Relaxed point defects in SnTe2 (P-3m1)

Each is one defect in a periodic cell, named by the atoms that it adds and removes. Nearby atoms may have rearranged, and its site needn't be the most stable one. Unless it was free, the lattice is the bulk crystal's, which may come from another functional.

One Te vacancy (Sn18Te35), relaxed in r2SCAN+rVV10:
53
Lattice="12.705 0 0 -6.3525 11.0028 0 25.41 14.6704 11.9285" pbc="T T T"
Sn 0 7.338 0.063
Sn -2.115 11.002 0.063
Sn 2.115 11.002 0.063
Sn 6.352 3.65 0.177
Sn 4.22 7.344 0.177
Sn 8.485 7.344 0.177
Te 0 9.78 1.82
Te 4.176 2.423 1.871
Te 8.529 2.423 1.871
Te 2.069 6.072 1.871
Te 6.352 6.113 1.906
Te 10.636 6.072 1.871
Te 4.246 9.842 1.871
Te 8.459 9.842 1.871
Te 10.549 8.535 4.116
Te 14.861 8.535 4.116
Te 12.705 12.27 4.116
Te 19.057 8.584 4.222
Te 8.337 12.302 4.198
Te 17.073 12.302 4.198
Te 6.352 15.74 4.198
Te 10.565 15.88 4.222
Te 14.845 15.88 4.222
Sn 12.705 7.292 5.86
Sn 10.55 11.024 5.86
Sn 14.86 11.024 5.86
Sn 16.94 7.335 5.954
Sn 21.175 7.335 5.954
Sn 19.057 11.013 6.012
Sn 12.705 14.671 5.954
Sn 16.949 14.665 6.012
Sn 21.166 14.665 6.012
Te 25.41 9.78 7.502
Te 16.918 9.783 7.671
Te 21.196 9.783 7.671
Te 14.814 13.428 7.671
Te 23.301 13.428 7.671
Te 12.705 17.116 7.681
Te 16.953 17.133 7.671
Te 21.162 17.133 7.671
Te 19.057 13.448 7.785
Te 23.296 15.895 10.227
Te 27.524 15.895 10.227
Te 25.41 19.556 10.227
Te 31.762 15.929 10.291
Te 21.113 19.597 10.321
Te 29.707 19.597 10.321
Te 19.057 23.156 10.321
Te 23.262 23.21 10.291
Te 27.558 23.21 10.291
Sn 23.184 18.4 11.872
Sn 27.636 18.4 11.872
Sn 19.057 25.548 11.872

One Sn vacancy (Sn17Te36), relaxed in r2SCAN+rVV10:
53
Lattice="12.705 0 0 -6.3525 11.0028 0 25.41 14.6704 11.9285" pbc="T T T"
Sn 6.349 3.727 0.041
Sn 2.099 3.65 0.249
Sn 10.6 3.65 0.249
Te 4.562 10.166 1.147
Te 8.136 10.166 1.147
Te 6.349 6.307 1.609
Te 2.225 6.301 1.699
Te 10.474 6.301 1.699
Te 4.306 2.428 1.832
Te 8.393 2.428 1.832
Te -0.003 9.703 1.791
Te 6.349 13.649 2.158
Te 10.642 15.943 4.148
Te 14.762 15.943 4.148
Te 6.349 15.972 4.081
Te 19.054 8.645 4.228
Te 10.486 8.653 4.243
Te 14.918 8.653 4.243
Te 8.494 12.174 4.247
Te 16.91 12.174 4.247
Te 12.702 12.165 4.308
Sn 8.494 14.677 5.857
Sn 12.702 14.671 5.916
Sn 16.91 14.677 5.857
Sn 12.702 7.338 5.959
Sn 16.964 7.338 5.959
Sn 21.145 7.338 5.959
Sn 19.054 11.008 6.003
Sn 14.846 11.002 6.062
Sn 23.263 11.002 6.062
Te 19.054 13.514 7.611
Te 14.847 13.504 7.671
Te 23.262 13.504 7.671
Te 12.702 17.034 7.69
Te 16.838 17.026 7.676
Te 21.27 17.026 7.676
Te 16.995 9.736 7.771
Te 21.114 9.736 7.771
Te 25.407 9.707 7.838
Te 25.407 12.03 9.761
Te 31.759 15.976 10.128
Te 23.363 23.251 10.086
Te 27.451 23.251 10.086
Te 21.282 19.378 10.219
Te 29.531 19.378 10.219
Te 25.407 19.372 10.31
Te 23.62 15.513 10.772
Te 27.194 15.513 10.772
Sn 21.157 22.029 11.67
Sn 29.657 22.029 11.67
Sn 29.818 14.673 11.924
Sn 33.7 14.673 11.924
Sn 25.407 21.951 11.878
